Relaxed structures: F-43m ZnS(110) on P63/mmc LiO(11-20)

2 cells of ZnS(110) on 1 of LiO(11-20), with [001] along [1-100]; the film is strained by +0.0% and −0.4% in the plane and +0.2% along its normal. The learned potential PET-MAD placed the film on the substrate, for up to three pairs of terminations. DFT then relaxed up to 6 Å on each side of the interface, with the rest of the substrate held and the rest of the film rigid, and the same atoms of each slab alone.

The strained slab of F-43m ZnS(110) alone (20 S and 20 Zn atoms), relaxed in r2SCAN+rVV10:
40
Lattice="5.3701 0 0 0 7.5624 0 0 0 30.72" pbc="T T F"
S 5.23 1.898 6.677
S 5.229 5.679 6.678
Zn 4.17 0.008 7.245
Zn 4.17 3.788 7.245
Zn 1.098 1.895 8.621
Zn 1.098 5.676 8.622
S 2.451 0.004 8.729
S 2.451 3.785 8.729
Zn 3.802 0 10.632
S 5.157 1.89 10.587
Zn 3.802 3.781 10.633
S 5.156 5.672 10.587
Zn 1.102 1.884 12.508
S 2.452 3.774 12.507
Zn 1.102 5.665 12.508
S 2.452 7.555 12.507
S 5.137 1.884 14.41
Zn 3.787 3.774 14.411
S 5.137 5.665 14.41
Zn 3.787 7.555 14.411
Zn 1.102 1.884 16.313
S 2.452 3.774 16.312
Zn 1.102 5.665 16.313
S 2.452 7.555 16.312
S 5.137 1.884 18.215
Zn 3.787 3.774 18.216
S 5.137 5.665 18.215
Zn 3.787 7.555 18.216
S 2.468 0 20.137
Zn 1.112 1.891 20.089
S 2.468 3.781 20.137
Zn 1.112 5.672 20.089
S 5.133 1.896 21.995
S 5.133 5.677 21.995
Zn 3.78 0.005 22.101
Zn 3.78 3.786 22.101
Zn 1.48 1.897 23.475
Zn 1.48 5.678 23.475
S 2.541 0.006 24.043
S 2.541 3.787 24.043
